Relaxed structures from a DFT study of PH3 adsorbed on bare AlN(10-10)

They can include metastable forms and reference structures, such as a clean host or a free molecule. Learned potentials proposed many of the starting structures, and made any amorphous part.

A slab (Al48H3N48P), relaxed in r2SCAN+rVV10 with the first 48 atoms held:
100
Lattice="10.556 0 0 -4.6852 8.7729 0 0 0 26" pbc="T T F"
N 8.3 0.931 5.001
N 0.482 2.393 5
N 3.22 3.856 5
N 5.958 5.318 5
N -1.861 6.78 5
N 0.877 8.242 5
Al 1.306 0.851 5.201
Al 4.044 2.313 5.201
Al 6.782 3.775 5.202
Al -1.037 5.237 5.201
Al 1.701 6.699 5.201
Al 4.439 8.161 5.201
Al 6.656 0.716 5.763
N 3.024 0.928 5.84
Al -1.162 2.178 5.763
N 5.762 2.39 5.841
Al 1.576 3.64 5.763
N -2.057 3.853 5.841
Al 4.313 5.102 5.763
N 0.681 5.315 5.84
Al -3.505 6.564 5.763
N 3.419 6.777 5.84
Al -0.767 8.026 5.763
N -4.399 8.239 5.84
N 6.92 0.221 7.64
N -0.898 1.683 7.64
N 1.84 3.146 7.64
N 4.577 4.608 7.64
N -3.241 6.07 7.64
N -0.503 7.532 7.64
Al -0.009 0.019 7.68
Al 2.728 1.482 7.68
Al 5.466 2.944 7.681
Al -2.352 4.406 7.681
Al 0.386 5.868 7.68
Al 3.123 7.33 7.68
Al 5.277 0.003 8.512
N 1.644 0.218 8.535
Al 8.015 1.465 8.512
N 4.381 1.681 8.535
Al 0.197 2.927 8.512
N 7.119 3.143 8.536
Al 2.934 4.389 8.512
N -0.699 4.605 8.535
Al 5.673 5.851 8.512
N 2.038 6.067 8.535
Al -2.146 7.314 8.512
N 4.777 7.529 8.535
Al 1.369 0.732 10.347
N 8.289 0.947 10.321
Al 4.107 2.194 10.347
N 0.473 2.41 10.321
Al 6.843 3.663 10.346
N 3.212 3.873 10.321
Al -0.976 5.124 10.342
N 5.952 5.341 10.325
Al 1.76 6.586 10.345
N -1.87 6.797 10.318
Al 4.502 8.043 10.347
N 0.86 8.26 10.325
Al 6.635 0.749 11.171
N 3.01 0.956 11.217
Al -1.179 2.208 11.171
N 5.752 2.416 11.222
Al 1.56 3.671 11.171
N -2.066 3.874 11.218
Al 4.297 5.138 11.171
N 0.668 5.334 11.218
Al -3.513 6.608 11.192
N 3.403 6.799 11.222
Al -0.799 8.057 11.191
N -4.414 8.265 11.217
N 6.932 0.2 13.013
N -0.886 1.662 13.011
N 1.851 3.124 13.011
N 4.588 4.586 13.013
N -3.225 6.054 13.012
N -0.499 7.51 13.012
Al 2.739 1.433 13.096
Al 5.483 2.913 13.099
Al 8.214 4.38 13.078
Al 0.402 5.845 13.078
Al 3.139 7.298 13.099
Al -4.661 8.757 13.096
Al 5.207 0.12 13.633
Al 7.952 1.585 13.645
Al 0.136 3.041 13.644
Al 2.87 4.508 13.645
Al 5.614 5.975 13.633
Al -2.191 7.397 13.815
N 1.653 0.2 13.866
N 4.389 1.665 13.862
N 7.133 3.131 13.871
N -0.691 4.591 13.873
N 2.041 6.049 13.871
N 4.785 7.514 13.861
P -1.609 6.315 16.003
H -2.166 5.057 16.284
H -0.249 6.093 16.274
H -1.971 7.003 17.19

A slab (Al48H3N48P), relaxed in r2SCAN+rVV10 with the first 48 atoms held:
100
Lattice="10.556 0 0 -4.6852 8.7729 0 0 0 26" pbc="T T F"
N 8.3 0.931 5.001
N 0.482 2.393 5
N 3.22 3.856 5
N 5.958 5.318 5
N -1.861 6.78 5
N 0.877 8.242 5
Al 1.306 0.851 5.201
Al 4.044 2.313 5.201
Al 6.782 3.775 5.202
Al -1.037 5.237 5.201
Al 1.701 6.699 5.201
Al 4.439 8.161 5.201
Al 6.656 0.716 5.763
N 3.024 0.928 5.84
Al -1.162 2.178 5.763
N 5.762 2.39 5.841
Al 1.576 3.64 5.763
N -2.057 3.853 5.841
Al 4.313 5.102 5.763
N 0.681 5.315 5.84
Al -3.505 6.564 5.763
N 3.419 6.777 5.84
Al -0.767 8.026 5.763
N -4.399 8.239 5.84
N 6.92 0.221 7.64
N -0.898 1.683 7.64
N 1.84 3.146 7.64
N 4.577 4.608 7.64
N -3.241 6.07 7.64
N -0.503 7.532 7.64
Al -0.009 0.019 7.68
Al 2.728 1.482 7.68
Al 5.466 2.944 7.681
Al -2.352 4.406 7.681
Al 0.386 5.868 7.68
Al 3.123 7.33 7.68
Al 5.277 0.003 8.512
N 1.644 0.218 8.535
Al 8.015 1.465 8.512
N 4.381 1.681 8.535
Al 0.197 2.927 8.512
N 7.119 3.143 8.536
Al 2.934 4.389 8.512
N -0.699 4.605 8.535
Al 5.673 5.851 8.512
N 2.038 6.067 8.535
Al -2.146 7.314 8.512
N 4.777 7.529 8.535
Al 1.369 0.732 10.347
N 8.289 0.947 10.321
Al 4.107 2.194 10.348
N 0.473 2.41 10.321
Al 6.843 3.663 10.346
N 3.212 3.873 10.321
Al -0.976 5.124 10.342
N 5.952 5.341 10.325
Al 1.76 6.586 10.345
N -1.87 6.797 10.318
Al 4.502 8.043 10.347
N 0.86 8.26 10.325
Al 6.635 0.749 11.171
N 3.01 0.956 11.217
Al -1.179 2.208 11.171
N 5.752 2.416 11.222
Al 1.56 3.671 11.171
N -2.065 3.874 11.218
Al 4.297 5.138 11.171
N 0.668 5.334 11.218
Al -3.513 6.608 11.192
N 3.403 6.799 11.222
Al -0.799 8.057 11.191
N -4.414 8.265 11.217
N 6.932 0.2 13.013
N -0.886 1.662 13.011
N 1.851 3.124 13.012
N 4.588 4.586 13.013
N -3.225 6.054 13.013
N -0.499 7.51 13.012
Al 2.739 1.434 13.096
Al 5.483 2.913 13.1
Al 8.214 4.38 13.079
Al 0.402 5.845 13.078
Al 3.139 7.299 13.099
Al -4.661 8.757 13.096
Al 5.207 0.121 13.633
Al 7.952 1.585 13.645
Al 0.136 3.041 13.644
Al 2.87 4.508 13.645
Al 5.613 5.976 13.633
Al -2.19 7.397 13.814
N 1.654 0.2 13.865
N 4.389 1.665 13.862
N 7.133 3.131 13.871
N -0.691 4.591 13.873
N 2.041 6.049 13.871
N 4.785 7.515 13.862
P -1.608 6.319 16.005
H -2.169 5.062 16.285
H -0.249 6.091 16.276
H -1.972 7.007 17.191

A slab (Al48H3N48P), relaxed in r2SCAN+rVV10 with the first 48 atoms held:
100
Lattice="10.556 0 0 -4.6852 8.7729 0 0 0 26" pbc="T T F"
N 8.3 0.931 5.001
N 0.482 2.393 5
N 3.22 3.856 5
N 5.958 5.318 5
N -1.861 6.78 5
N 0.877 8.242 5
Al 1.306 0.851 5.201
Al 4.044 2.313 5.201
Al 6.782 3.775 5.202
Al -1.037 5.237 5.201
Al 1.701 6.699 5.201
Al 4.439 8.161 5.201
Al 6.656 0.716 5.763
N 3.024 0.928 5.84
Al -1.162 2.178 5.763
N 5.762 2.39 5.841
Al 1.576 3.64 5.763
N -2.057 3.853 5.841
Al 4.313 5.102 5.763
N 0.681 5.315 5.84
Al -3.505 6.564 5.763
N 3.419 6.777 5.84
Al -0.767 8.026 5.763
N -4.399 8.239 5.84
N 6.92 0.221 7.64
N -0.898 1.683 7.64
N 1.84 3.146 7.64
N 4.577 4.608 7.64
N -3.241 6.07 7.64
N -0.503 7.532 7.64
Al -0.009 0.019 7.68
Al 2.728 1.482 7.68
Al 5.466 2.944 7.681
Al -2.352 4.406 7.681
Al 0.386 5.868 7.68
Al 3.123 7.33 7.68
Al 5.277 0.003 8.512
N 1.644 0.218 8.535
Al 8.015 1.465 8.512
N 4.381 1.681 8.535
Al 0.197 2.927 8.512
N 7.119 3.143 8.536
Al 2.934 4.389 8.512
N -0.699 4.605 8.535
Al 5.673 5.851 8.512
N 2.038 6.067 8.535
Al -2.146 7.314 8.512
N 4.777 7.529 8.535
Al 1.366 0.737 10.342
N 8.295 0.955 10.325
Al 4.103 2.199 10.345
N 0.473 2.41 10.318
Al 6.845 3.656 10.348
N 3.203 3.873 10.325
Al -0.973 5.119 10.347
N 5.947 5.333 10.321
Al 1.764 6.581 10.347
N -1.87 6.797 10.321
Al 4.5 8.049 10.345
N 0.87 8.26 10.321
Al 6.64 0.751 11.171
N 3.011 0.948 11.218
Al -1.17 2.221 11.191
N 5.745 2.413 11.222
Al 1.544 3.671 11.192
N -2.072 3.879 11.217
Al 4.292 5.135 11.171
N 0.668 5.342 11.217
Al -3.522 6.594 11.171
N 3.409 6.803 11.222
Al -0.783 8.057 11.171
N -4.408 8.26 11.218
N 6.931 0.199 13.013
N -0.882 1.668 13.012
N 1.844 3.123 13.012
N 4.59 4.587 13.013
N -3.229 6.048 13.012
N -0.492 7.51 13.012
Al 2.744 1.459 13.078
Al 5.482 2.912 13.099
Al -2.318 4.371 13.096
Al 0.396 5.82 13.096
Al 3.141 7.299 13.099
Al 5.871 8.766 13.078
Al 5.213 0.122 13.645
Al 7.956 1.589 13.633
Al 2.865 4.507 13.633
Al 5.61 5.971 13.645
Al -2.207 7.428 13.644
Al 0.152 3.011 13.814
N 1.651 0.204 13.873
N 4.383 1.663 13.871
N 7.128 3.128 13.862
N -0.689 4.586 13.865
N 2.046 6.051 13.861
N 4.79 7.517 13.871
P 0.728 1.929 16.004
H 0.163 0.674 16.278
H 2.086 1.698 16.279
H 0.361 2.616 17.189
